Relaxed structures: P-43m Cu3NbS4(100) on Fd-3m Si(100)

2 cells of Cu3NbS4(100) on 4 of Si(100), with [01-1] along [011]; the film is strained by −0.3% and −0.3% in the plane and +0.3% along its normal. The learned potential PET-MAD placed the film on the substrate, for up to three pairs of terminations. DFT then relaxed up to 6 Å on each side of the interface, with the rest of the substrate held and the rest of the film rigid, and the same atoms of each slab alone.

The interface (24 Cu, 8 H, 8 Nb, 32 S and 68 Si atoms), relaxed in r2SCAN+rVV10:
140
Lattice="7.6806 0 0 0 7.6806 0 0 0 60.48" pbc="T T F"
H 1.923 1.66 7.622
H 5.763 1.66 7.622
H 1.923 5.5 7.622
H 5.763 5.5 7.622
H 1.915 3.691 8.772
H 5.755 3.691 8.772
H 1.915 7.531 8.772
H 5.755 7.531 8.772
Si 1.92 2.223 8.995
Si 5.76 2.223 8.995
Si 1.92 6.063 8.995
Si 5.76 6.063 8.995
Si 3.839 1.895 10.286
Si 7.679 1.895 10.286
Si 3.839 5.736 10.286
Si 7.679 5.736 10.286
Si 0 3.818 11.643
Si 3.841 3.818 11.643
Si 0 7.658 11.643
Si 3.841 7.658 11.643
Si 1.92 0.002 12.999
Si 5.76 0.002 12.999
Si 1.92 3.842 12.999
Si 5.76 3.842 12.999
Si 1.92 1.92 14.354
Si 5.76 1.92 14.354
Si 1.92 5.76 14.354
Si 5.76 5.76 14.354
Si 0 1.92 15.711
Si 3.84 1.92 15.711
Si 0 5.76 15.711
Si 3.84 5.76 15.711
Si 0 0 17.069
Si 3.84 0 17.069
Si 0 3.84 17.069
Si 3.84 3.84 17.069
Si 1.92 0 18.427
Si 5.76 0 18.427
Si 1.92 3.84 18.427
Si 5.76 3.84 18.427
Si 1.92 1.92 19.785
Si 5.76 1.92 19.785
Si 1.92 5.76 19.785
Si 5.76 5.76 19.785
Si 0 1.92 21.142
Si 3.84 1.92 21.142
Si 0 5.76 21.142
Si 3.84 5.76 21.142
Si 0 0 22.5
Si 3.84 0 22.5
Si 0 3.84 22.5
Si 3.84 3.84 22.5
Si 1.92 0 23.858
Si 5.76 0 23.858
Si 1.92 3.84 23.858
Si 5.76 3.84 23.858
Si 1.92 1.92 25.216
Si 5.76 1.92 25.216
Si 1.92 5.76 25.216
Si 5.76 5.76 25.216
Si 3.853 1.888 26.521
Si 3.852 5.796 26.523
Si 7.664 1.91 26.643
Si 7.664 5.775 26.644
Si 3.935 3.841 27.769
Si 3.811 0.003 27.918
Si 7.639 3.842 28.025
Si 7.625 0.003 28.091
Si 2.05 3.842 29.09
Si 1.937 0.003 29.385
Si 5.632 0.004 29.421
Si 5.668 3.844 29.392
Si 2.604 1.99 30.424
Si 2.603 5.696 30.422
Si 4.957 1.939 30.603
Si 4.957 5.749 30.602
Cu 1.776 3.845 31.733
S 5.228 1.984 32.903
S 5.231 5.717 32.903
S 1.344 1.985 33.033
S 1.347 5.71 33.032
Nb 5.212 0.01 34.241
Cu 3.325 1.99 34.311
Cu 3.329 5.707 34.308
Cu 7.043 1.966 34.434
Nb 1.295 3.848 34.426
Cu 7.05 5.739 34.429
S 3.339 0.008 35.588
S 7.058 0.012 35.638
S 3.218 3.849 35.708
S 7.072 3.855 35.753
Cu 5.168 0.017 37.033
Cu 1.32 3.859 37.099
S 5.183 1.898 38.451
S 1.333 1.979 38.453
S 1.343 5.738 38.451
S 5.174 5.82 38.453
Nb 5.174 0.019 39.793
Cu 3.257 1.941 39.787
Cu 7.097 1.935 39.8
Nb 1.334 3.859 39.793
Cu 3.257 5.776 39.8
Cu 7.098 5.782 39.787
S 3.293 0.021 41.131
S 7.056 0.01 41.134
S 3.216 3.851 41.134
S 7.133 3.862 41.131
Cu 5.174 0.016 42.523
Cu 1.334 3.856 42.523
S 5.183 1.898 43.914
S 1.333 1.979 43.916
S 1.343 5.738 43.914
S 5.174 5.82 43.916
Nb 5.174 0.019 45.256
Cu 3.257 1.941 45.25
Cu 7.097 1.935 45.263
Nb 1.334 3.859 45.256
Cu 3.257 5.776 45.263
Cu 7.098 5.782 45.25
S 3.293 0.021 46.594
S 7.056 0.01 46.597
S 3.216 3.851 46.597
S 7.133 3.862 46.594
Cu 5.174 0.009 47.948
Cu 1.335 3.851 48.02
S 5.177 1.894 49.311
S 5.175 5.813 49.316
S 1.337 1.993 49.42
S 1.335 5.714 49.417
Nb 5.176 0.015 50.637
Cu 3.302 1.983 50.674
Cu 7.053 1.981 50.678
Cu 3.295 5.734 50.678
Cu 7.055 5.73 50.675
Nb 1.336 3.855 50.821
S 3.273 0.016 52.012
S 7.085 0.009 52.006
S 3.295 3.853 52.007
S 7.059 3.853 52.012
Cu 5.181 7.678 53.167

The strained slab of P-43m Cu3NbS4(100) alone (24 Cu, 8 Nb and 32 S atoms), relaxed in r2SCAN+rVV10:
64
Lattice="7.6806 0 0 0 7.6806 0 0 0 34.56" pbc="T T F"
Cu 1.57 3.835 6.638
S 1.576 1.938 7.788
S 5.418 1.957 7.795
S 1.577 5.731 7.79
S 5.418 5.711 7.795
Nb 5.418 7.674 8.982
Cu 3.546 1.96 9.133
Cu 7.29 1.961 9.133
Cu 3.548 5.707 9.134
Cu 7.291 5.709 9.133
Nb 1.578 3.834 9.18
S 3.553 7.674 10.387
S 7.282 7.674 10.387
S 3.47 3.833 10.497
S 7.367 3.834 10.497
Cu 5.418 7.675 11.777
Cu 1.577 3.834 11.853
S 5.422 1.874 13.207
S 1.573 1.955 13.209
S 1.582 5.714 13.207
S 5.413 5.795 13.209
Cu 3.496 1.917 14.543
Nb 1.573 3.834 14.549
Cu 7.337 5.757 14.543
Nb 5.413 7.675 14.549
Cu 7.336 1.911 14.556
Cu 3.496 5.751 14.556
S 3.455 3.826 15.89
S 7.373 3.837 15.887
S 3.532 7.677 15.887
S 7.295 7.667 15.89
Cu 1.573 3.832 17.279
Cu 5.414 7.672 17.279
S 5.422 1.874 18.67
S 1.573 1.955 18.672
S 1.582 5.714 18.67
S 5.413 5.795 18.672
Cu 3.496 1.917 20.006
Cu 7.336 1.911 20.019
Nb 1.573 3.834 20.012
Cu 3.496 5.751 20.019
Cu 7.337 5.757 20.006
Nb 5.413 7.675 20.012
S 3.455 3.826 21.353
S 7.373 3.837 21.35
S 3.532 7.677 21.35
S 7.295 7.667 21.353
Cu 5.413 7.665 22.704
Cu 1.574 3.827 22.776
S 5.416 1.87 24.067
S 5.415 5.788 24.072
S 1.576 1.969 24.176
S 1.574 5.69 24.173
Cu 3.541 1.958 25.43
Cu 7.292 1.956 25.434
Cu 3.534 5.71 25.434
Cu 7.294 5.706 25.431
Nb 5.415 7.671 25.393
Nb 1.575 3.83 25.577
S 3.535 3.829 26.763
S 7.298 3.828 26.768
S 3.512 7.672 26.768
S 7.324 7.665 26.762
Cu 5.42 7.653 27.923
